Relaxed structures: P4/mmm BaNb4O6(100) on F-43m ZnS(110)

3 cells of BaNb4O6(100) on 5 of ZnS(110), with [011] along [1-11]; the film is strained by +2.1% and −2.8% in the plane and +0.4% along its normal. The learned potential PET-MAD placed the film on the substrate, for up to three pairs of terminations. DFT then relaxed up to 6 Å on each side of the interface, with the rest of the substrate held and the rest of the film rigid, and the same atoms of each slab alone.

The interface (9 Ba, 36 Nb, 54 O, 50 S and 50 Zn atoms), relaxed in r2SCAN+rVV10:
199
Lattice="-7.595 5.3705 0 -3.7975 -10.7409 0 0 0 43.2" pbc="T T F"
S -7.597 -6.62 6.523
S -3.799 -6.62 6.523
S -7.597 -1.25 6.523
S -3.799 -1.25 6.523
S -7.597 4.121 6.523
Zn -5.699 -7.673 7.088
Zn -9.497 -2.303 7.088
Zn -5.699 -2.303 7.088
Zn -1.902 -2.303 7.088
Zn -5.699 3.068 7.088
Zn -7.593 -5.374 8.463
Zn -3.796 -5.375 8.463
Zn -7.593 -0.004 8.463
Zn -3.796 -0.004 8.463
Zn -7.593 5.366 8.463
S -5.695 -9.398 8.565
S -9.493 -4.027 8.565
S -5.695 -4.027 8.565
S -1.898 -4.027 8.565
S -5.695 1.343 8.565
S -7.594 -6.694 10.422
S -3.796 -6.694 10.422
S -7.594 -1.324 10.422
S -3.796 -1.323 10.422
S -7.594 4.047 10.422
Zn -5.695 -8.045 10.471
Zn -9.493 -2.675 10.471
Zn -5.695 -2.675 10.471
Zn -1.898 -2.675 10.471
Zn -5.695 2.696 10.471
Zn -7.595 -5.37 12.342
Zn -3.797 -5.37 12.342
S -9.494 -4.028 12.342
S -5.696 -4.028 12.342
S -1.899 -4.028 12.342
Zn -7.595 0 12.342
Zn -3.797 0 12.342
Zn 0 0 12.342
S -5.696 1.343 12.342
S -1.899 1.343 12.342
Zn -5.696 -8.056 14.241
S -7.595 -6.713 14.241
S -3.797 -6.713 14.241
Zn -9.494 -2.685 14.241
Zn -5.696 -2.685 14.241
Zn -1.899 -2.685 14.241
S -7.595 -1.343 14.241
S -3.797 -1.343 14.241
Zn -5.696 2.685 14.241
S -7.595 4.028 14.241
Zn -7.595 -5.37 16.139
Zn -3.797 -5.37 16.139
S -9.494 -4.028 16.139
S -5.696 -4.028 16.139
S -1.899 -4.028 16.139
Zn -7.595 0 16.139
Zn -3.797 0 16.139
Zn 0 0 16.139
S -5.696 1.343 16.139
S -1.899 1.343 16.139
Zn -5.696 -8.056 18.038
S -7.595 -6.713 18.038
S -3.797 -6.713 18.038
Zn -9.494 -2.685 18.038
Zn -5.696 -2.685 18.038
Zn -1.899 -2.685 18.038
S -7.595 -1.343 18.038
S -3.797 -1.343 18.038
Zn -5.696 2.685 18.038
S -7.595 4.028 18.038
S -5.711 -9.377 19.938
Zn -7.605 -5.348 19.901
Zn -3.776 -5.335 19.905
S -9.525 -4.034 19.918
S -5.691 -4.034 19.92
S -1.875 -4.025 19.932
Zn -0.031 0.005 19.917
S -5.676 1.308 19.942
Zn -3.78 -0.052 20
Zn -7.587 -0.015 19.979
Zn -5.696 -7.914 21.748
Zn -9.575 -2.59 21.71
S -7.665 -6.686 21.824
Zn -5.645 -2.682 21.813
S -7.582 -1.433 21.841
S -7.557 3.982 21.768
S -3.815 -6.587 21.863
Zn -1.852 -2.727 21.881
S -3.74 -1.371 21.924
Zn -5.716 2.578 21.879
Zn -7.675 -4.991 23.308
S -5.617 -9.339 23.535
Zn -0.04 -0.043 23.579
Zn -3.59 -5.112 23.703
S -1.549 -4.156 23.658
S -5.703 -3.998 23.757
S -9.586 -3.803 23.771
S -5.446 1.361 23.805
Zn -3.633 -0.047 23.936
Zn -7.629 -1.197 24.19
O -3.247 -6.117 25.443
O -6.759 -7.59 25.951
Nb -10.363 -5.056 25.995
Nb -9.516 -2.322 26.03
Nb -5.707 -0.435 26.04
Nb -1.965 1.25 26.044
Nb -6.651 -3.211 26.125
O -1.067 -0.631 26.108
Nb -8.52 0.539 26.072
Nb -4.778 2.207 26.068
Nb -4.911 -6.792 26.243
O -8.444 -4.147 26.212
O -4.762 -2.341 26.189
Nb -2.909 -1.499 26.224
O -5.69 4.009 26.192
O -6.765 1.388 26.308
O -5.762 -5.012 26.522
O -2.083 -3.246 26.505
Nb -7.677 -1.351 28.045
Nb -3.86 -8.584 28.052
O -9.565 -2.281 28.105
O -5.773 -0.457 28.124
Nb -3.893 0.494 28.098
O -4.792 -6.707 28.216
Ba -7.704 -5.814 28.228
O -10.562 -5.061 28.167
O -6.7 -3.159 28.197
O -2.976 -1.376 28.225
O -8.649 0.445 28.177
O -1.973 1.3 28.156
O -4.805 2.341 28.189
Ba -7.661 3.117 28.205
Ba -3.915 -4.053 28.286
O -2.946 -5.783 30.248
O -8.608 -4.116 30.236
O -6.745 1.394 30.235
O -6.737 -7.558 30.256
Nb -4.793 -6.773 30.306
Nb -10.559 -4.926 30.277
O -5.776 -4.945 30.319
O -1.988 -3.159 30.302
Nb -6.762 -3.117 30.295
Nb -9.578 -2.267 30.278
O -4.818 -2.318 30.257
Nb -2.965 -1.331 30.307
Nb -5.779 -0.459 30.282
O -1.026 -0.537 30.265
Nb -8.595 0.393 30.275
Nb -1.982 1.323 30.288
Nb -4.8 2.199 30.285
O -5.786 4.01 30.311
Nb -3.878 -8.525 32.329
Nb -7.675 -1.365 32.329
Nb -3.878 0.425 32.329
O -4.838 -6.658 32.359
Ba -7.673 -5.841 32.352
O -10.517 -5.021 32.36
Ba -3.876 -4.051 32.352
O -6.72 -3.231 32.36
O -9.582 -2.253 32.367
O -2.922 -1.441 32.36
O -5.785 -0.463 32.367
O -8.635 0.503 32.359
O -1.987 1.327 32.367
O -4.838 2.293 32.359
Ba -7.673 3.11 32.352
O -6.742 -7.555 34.438
O -2.944 -5.765 34.438
O -8.615 -4.122 34.437
O -4.818 -2.331 34.437
O -1.02 -0.541 34.437
O -6.742 1.396 34.438
Nb -4.787 -6.767 34.503
Nb -10.566 -4.909 34.508
Nb -6.769 -3.119 34.508
Nb -2.971 -1.329 34.508
Nb -8.585 0.393 34.503
Nb -4.787 2.184 34.503
O -5.779 -4.945 34.553
O -1.982 -3.155 34.553
Nb -9.575 -2.257 34.551
Nb -5.777 -0.467 34.551
Nb -1.98 1.323 34.551
O -5.779 4.006 34.553
Ba -7.671 -5.844 36.444
Ba -3.873 -4.054 36.444
Ba -7.671 3.107 36.444
Nb -3.881 -8.517 36.474
O -4.797 -6.655 36.532
O -10.561 -5.015 36.527
O -6.764 -3.225 36.527
Nb -7.678 -1.357 36.474
O -2.966 -1.434 36.527
Nb -3.881 0.434 36.474
O -8.594 0.506 36.532
O -4.797 2.296 36.532
O -9.581 -2.258 36.602
O -5.783 -0.468 36.602
O -1.986 1.322 36.602

The strained slab of P4/mmm BaNb4O6(100) alone (9 Ba, 36 Nb and 54 O atoms), relaxed in r2SCAN+rVV10:
99
Lattice="-7.595 5.3705 0 -3.7975 -10.7409 0 0 0 24" pbc="T T F"
O -6.786 -7.462 6.743
O -2.989 -5.672 6.743
O -8.643 -3.935 6.743
O -4.845 -2.145 6.743
O -1.048 -0.355 6.743
O -6.786 1.488 6.743
Nb -5.817 -9.28 7.004
Nb -4.839 -6.587 6.991
Nb -10.59 -4.811 6.991
Nb -6.792 -3.021 6.991
Nb -9.614 -2.119 7.004
Nb -2.995 -1.231 6.991
Nb -5.817 -0.329 7.004
Nb -8.637 0.574 6.991
Nb -4.839 2.364 6.991
O -9.613 -6.594 7.051
O -5.815 -4.804 7.051
O -2.018 -3.013 7.051
Nb -3.917 -8.384 8.941
Nb -7.715 -1.224 8.941
Nb -3.917 0.566 8.941
O -5.816 -9.28 9.008
O -4.873 -6.519 8.99
Ba -7.715 -5.698 8.989
O -10.557 -4.879 8.991
Ba -3.917 -3.908 8.989
O -6.76 -3.089 8.991
O -9.613 -2.119 9.008
O -2.962 -1.299 8.991
O -5.816 -0.329 9.008
O -8.671 0.642 8.99
O -4.873 2.432 8.99
Ba -7.715 3.252 8.989
O -6.782 -7.418 11.075
O -9.613 -6.594 11.13
Nb -4.834 -6.616 11.139
O -2.984 -5.627 11.076
Nb -10.595 -4.782 11.14
O -5.816 -4.804 11.13
O -8.648 -3.98 11.077
Nb -6.798 -2.992 11.14
O -2.018 -3.014 11.13
O -4.851 -2.19 11.077
Nb -3.001 -1.202 11.14
O -1.053 -0.4 11.077
Nb -8.632 0.545 11.139
O -6.782 1.533 11.075
Nb -4.834 2.335 11.139
Nb -5.816 -9.279 11.155
Nb -9.614 -2.119 11.155
Nb -5.816 -0.329 11.155
O -5.822 -9.274 13.213
Nb -3.915 -8.385 13.174
O -4.875 -6.518 13.204
Ba -7.711 -5.701 13.198
O -10.555 -4.881 13.206
Ba -3.913 -3.911 13.198
O -6.757 -3.091 13.206
O -9.62 -2.113 13.213
O -2.959 -1.301 13.206
Nb -7.713 -1.225 13.174
O -5.822 -0.323 13.213
O -8.673 0.643 13.204
Nb -3.915 0.565 13.174
O -4.875 2.433 13.204
Ba -7.711 3.25 13.198
O -6.779 -7.415 15.283
Nb -4.825 -6.627 15.349
O -2.982 -5.625 15.283
O -8.653 -3.982 15.283
O -4.855 -2.191 15.283
O -1.058 -0.401 15.283
Nb -8.622 0.534 15.349
O -6.779 1.536 15.283
Nb -4.825 2.324 15.349
Nb -5.815 -9.277 15.397
O -9.614 -6.595 15.398
Nb -10.604 -4.769 15.354
O -5.817 -4.805 15.398
Nb -6.806 -2.979 15.354
O -2.019 -3.015 15.398
Nb -9.612 -2.117 15.397
Nb -3.009 -1.189 15.354
Nb -5.815 -0.327 15.397
Nb -3.918 -8.377 17.32
Ba -7.708 -5.704 17.29
Ba -3.911 -3.913 17.29
Nb -7.716 -1.216 17.32
Nb -3.918 0.574 17.32
Ba -7.708 3.247 17.29
O -5.821 -9.278 17.448
O -4.834 -6.515 17.377
O -10.599 -4.875 17.373
O -6.801 -3.085 17.373
O -9.618 -2.118 17.448
O -3.004 -1.294 17.373
O -5.821 -0.328 17.448
O -8.632 0.646 17.377
O -4.834 2.436 17.377

The interface (9 Ba, 36 Nb, 54 O, 50 S and 50 Zn atoms), relaxed in r2SCAN+rVV10:
199
Lattice="-7.595 5.3705 0 -3.7975 -10.7409 0 0 0 44.8" pbc="T T F"
S -7.597 -6.62 6.891
S -3.799 -6.62 6.891
S -7.597 -1.25 6.891
S -3.799 -1.25 6.891
S -7.597 4.121 6.891
Zn -5.699 -7.673 7.456
Zn -9.497 -2.303 7.456
Zn -5.699 -2.303 7.456
Zn -1.902 -2.303 7.456
Zn -5.699 3.068 7.456
Zn -7.593 -5.374 8.831
Zn -3.796 -5.375 8.831
Zn -7.593 -0.004 8.831
Zn -3.796 -0.004 8.831
Zn -7.593 5.366 8.831
S -5.695 -9.398 8.932
S -9.493 -4.027 8.932
S -5.695 -4.027 8.932
S -1.898 -4.027 8.932
S -5.695 1.343 8.932
Zn -5.695 -8.045 10.839
S -7.594 -6.694 10.789
S -3.796 -6.694 10.789
Zn -9.493 -2.675 10.839
Zn -5.695 -2.675 10.839
Zn -1.898 -2.675 10.839
S -7.594 -1.324 10.789
S -3.796 -1.323 10.789
Zn -5.695 2.696 10.839
S -7.594 4.047 10.789
Zn -7.595 -5.37 12.709
Zn -3.797 -5.37 12.709
S -9.494 -4.028 12.709
S -5.696 -4.028 12.709
S -1.899 -4.028 12.709
Zn -7.595 0 12.709
Zn -3.797 0 12.709
Zn 0 0 12.709
S -5.696 1.343 12.709
S -1.899 1.343 12.709
Zn -5.696 -8.056 14.608
S -7.595 -6.713 14.608
S -3.797 -6.713 14.608
Zn -9.494 -2.685 14.608
Zn -5.696 -2.685 14.608
Zn -1.899 -2.685 14.608
S -7.595 -1.343 14.608
S -3.797 -1.343 14.608
Zn -5.696 2.685 14.608
S -7.595 4.028 14.608
Zn -7.595 -5.37 16.507
Zn -3.797 -5.37 16.507
S -9.494 -4.028 16.507
S -5.696 -4.028 16.507
S -1.899 -4.028 16.507
Zn -7.595 0 16.507
Zn -3.797 0 16.507
Zn 0 0 16.507
S -5.696 1.343 16.507
S -1.899 1.343 16.507
Zn -5.696 -8.056 18.405
S -7.595 -6.713 18.405
S -3.797 -6.713 18.405
Zn -9.494 -2.685 18.405
Zn -5.696 -2.685 18.405
Zn -1.899 -2.685 18.405
S -7.595 -1.343 18.405
S -3.797 -1.343 18.405
Zn -5.696 2.685 18.405
S -7.595 4.028 18.405
S -5.693 -9.386 20.311
Zn -7.601 -5.391 20.331
Zn -3.795 -5.36 20.295
S -9.494 -4.027 20.309
S -5.709 -4.03 20.322
S -1.891 -4.015 20.326
Zn -7.588 0.006 20.287
Zn -3.794 0.003 20.278
S -5.686 1.353 20.318
Zn -7.594 5.369 20.297
Zn -5.684 -8.008 22.21
S -3.772 -6.695 22.22
Zn -9.477 -2.709 22.234
S -3.821 -1.404 22.154
S -7.598 -1.341 22.2
S -7.572 3.997 22.199
S -7.602 -6.703 22.281
Zn -5.737 -2.745 22.285
Zn -1.891 -2.694 22.273
Zn -5.675 2.654 22.27
Zn -3.816 0.298 23.625
Zn -3.719 -10.512 23.815
Zn -3.804 -5.053 23.814
Zn -7.64 0.33 23.754
S -5.677 -9.39 24.057
Zn -7.62 -5.207 24.072
S -9.479 -3.905 24.192
S -5.698 1.382 24.219
S -5.713 -3.98 24.262
S -1.912 -3.89 24.261
O -7.577 -5.79 26.873
O -7.551 3.118 26.934
O -4.715 -6.765 27.019
O -10.435 -4.869 27.032
Nb -5.669 -4.868 27.018
O -3.763 -4.022 26.951
Nb -1.855 -3.151 27.012
O -2.805 -1.264 27.018
O -8.505 0.345 27.012
Nb -5.672 4.008 27.026
Ba -5.677 -9.369 27.147
O -6.622 -3.007 27.051
Ba -9.466 -2.258 27.051
Ba -5.644 -0.451 27.084
O -4.689 2.168 27.059
O -3.761 -8.499 29.03
Nb -4.747 -6.666 29.002
Nb -7.55 -5.802 28.97
Nb -10.375 -4.959 29.009
Nb -3.752 -4.021 28.985
Nb -6.58 -3.16 29.021
Nb -2.776 -1.378 29.009
Nb -8.544 0.474 29.007
Nb -4.752 2.276 29.024
Nb -7.561 3.128 28.987
O -6.598 -7.663 29.116
O -2.797 -5.888 29.105
O -8.532 -3.95 29.102
O -4.725 -2.163 29.114
O -7.56 -1.341 29.051
O -0.93 -0.383 29.119
O -3.774 0.446 29.05
O -6.595 1.264 29.109
O -7.563 -5.813 31.145
Ba -9.466 -2.235 31.148
Ba -5.66 -9.396 31.157
O -4.709 -6.793 31.182
Nb -9.46 -6.708 31.193
Nb -5.662 -4.929 31.191
O -10.412 -4.843 31.184
O -3.765 -4.027 31.16
O -6.609 -3.056 31.189
Nb -1.865 -3.132 31.191
O -2.813 -1.262 31.184
Ba -5.661 -0.447 31.155
O -8.512 0.37 31.183
O -4.711 2.163 31.191
O -7.561 3.13 31.157
O -3.763 -8.502 33.24
Nb -4.73 -6.693 33.236
Nb -7.563 -5.818 33.231
Nb -10.389 -4.94 33.233
Nb -3.765 -4.028 33.231
Nb -6.592 -3.15 33.233
Nb -2.794 -1.36 33.233
O -7.56 -1.341 33.24
O -3.763 0.449 33.24
Nb -8.528 0.468 33.236
Nb -4.73 2.258 33.236
Nb -7.563 3.132 33.231
O -6.581 -7.677 33.273
O -2.783 -5.887 33.273
O -8.541 -3.956 33.271
O -4.743 -2.165 33.271
O -0.946 -0.375 33.271
O -6.581 1.274 33.273
O -7.564 -5.811 35.341
O -3.767 -4.021 35.341
O -7.564 3.14 35.341
Ba -5.662 -9.399 35.377
O -4.688 -6.779 35.38
Nb -9.46 -6.709 35.448
O -10.437 -4.853 35.383
Nb -5.663 -4.919 35.448
O -6.639 -3.063 35.383
Nb -1.865 -3.129 35.448
Ba -9.459 -2.239 35.377
O -2.842 -1.273 35.383
Ba -5.662 -0.449 35.377
O -8.485 0.382 35.38
O -4.688 2.172 35.38
O -3.768 -8.496 37.301
O -7.566 -1.335 37.301
O -3.768 0.455 37.301
Nb -4.727 -6.674 37.385
Nb -7.572 -5.811 37.373
Nb -10.401 -4.957 37.388
Nb -3.775 -4.021 37.373
Nb -6.604 -3.167 37.388
Nb -2.806 -1.376 37.388
Nb -8.524 0.486 37.385
Nb -4.727 2.276 37.385
Nb -7.572 3.14 37.373
O -6.596 -7.552 37.808
O -2.799 -5.762 37.808
O -8.534 -4.065 37.811
O -4.736 -2.275 37.811
O -0.939 -0.484 37.811
O -6.596 1.399 37.808

The strained slab of P4/mmm BaNb4O6(100) alone (9 Ba, 36 Nb and 54 O atoms), relaxed in r2SCAN+rVV10:
99
Lattice="-7.595 5.3705 0 -3.7975 -10.7409 0 0 0 24" pbc="T T F"
O -4.729 -6.835 6.645
O -7.559 -5.857 6.576
O -10.387 -4.881 6.644
O -3.761 -4.067 6.576
O -6.59 -3.091 6.644
O -2.792 -1.301 6.644
O -8.526 0.326 6.645
O -4.729 2.116 6.645
O -7.559 3.094 6.576
Nb -5.659 -4.962 6.687
Nb -1.862 -3.172 6.687
Ba -9.456 -2.278 6.735
Ba -5.658 -0.488 6.735
Ba -1.861 1.303 6.735
Nb -5.659 3.988 6.687
O -3.761 -8.543 8.642
Nb -4.75 -6.718 8.646
Nb -7.556 -5.857 8.626
Nb -10.366 -4.998 8.646
Nb -3.759 -4.067 8.626
Nb -6.568 -3.208 8.646
O -7.559 -1.383 8.642
Nb -2.771 -1.418 8.646
Nb -8.548 0.443 8.646
O -3.761 0.407 8.642
Nb -4.75 2.233 8.646
Nb -7.555 3.094 8.626
O -6.595 -7.725 8.739
O -2.797 -5.935 8.74
O -8.521 -3.99 8.74
O -4.724 -2.2 8.74
O -0.927 -0.41 8.74
O -6.595 1.225 8.739
O -4.71 -6.833 10.818
O -7.559 -5.858 10.795
Nb -5.659 -4.964 10.833
O -10.406 -4.882 10.817
O -3.761 -4.067 10.795
Nb -1.861 -3.173 10.834
O -6.609 -3.092 10.817
Ba -9.457 -2.277 10.794
O -2.811 -1.302 10.817
Ba -5.659 -0.487 10.794
O -8.507 0.327 10.818
Ba -1.862 1.303 10.794
O -4.71 2.117 10.818
O -7.559 3.093 10.795
Nb -5.659 3.987 10.833
O -3.76 -8.543 12.878
O -6.578 -7.717 12.91
Nb -4.728 -6.734 12.873
Nb -7.56 -5.859 12.868
O -2.78 -5.927 12.91
Nb -10.386 -4.981 12.87
Nb -3.762 -4.069 12.868
O -8.538 -3.996 12.908
Nb -6.589 -3.191 12.87
O -4.74 -2.206 12.908
O -7.557 -1.382 12.878
Nb -2.791 -1.401 12.87
O -0.943 -0.416 12.908
Nb -8.525 0.427 12.873
O -3.76 0.408 12.878
O -6.578 1.233 12.91
Nb -4.728 2.217 12.873
Nb -7.56 3.092 12.868
O -4.685 -6.82 15.017
O -7.561 -5.851 14.978
O -10.434 -4.894 15.02
O -3.764 -4.061 14.978
O -6.636 -3.104 15.02
Ba -9.456 -2.279 15.014
O -2.839 -1.313 15.02
Ba -5.659 -0.489 15.014
O -8.482 0.341 15.017
Ba -1.861 1.301 15.014
O -4.685 2.131 15.017
O -7.561 3.099 14.978
Nb -5.66 -4.96 15.085
Nb -1.862 -3.17 15.085
Nb -5.66 3.991 15.085
O -3.765 -8.536 16.938
O -7.563 -1.376 16.938
O -3.765 0.415 16.938
Nb -4.724 -6.715 17.022
Nb -7.569 -5.851 17.01
Nb -10.399 -4.998 17.025
Nb -3.772 -4.061 17.01
Nb -6.601 -3.207 17.025
Nb -2.804 -1.417 17.025
Nb -8.521 0.445 17.022
Nb -4.724 2.236 17.022
Nb -7.569 3.099 17.01
O -6.593 -7.593 17.445
O -2.796 -5.803 17.445
O -8.531 -4.105 17.448
O -4.733 -2.315 17.448
O -0.936 -0.525 17.448
O -6.593 1.358 17.445
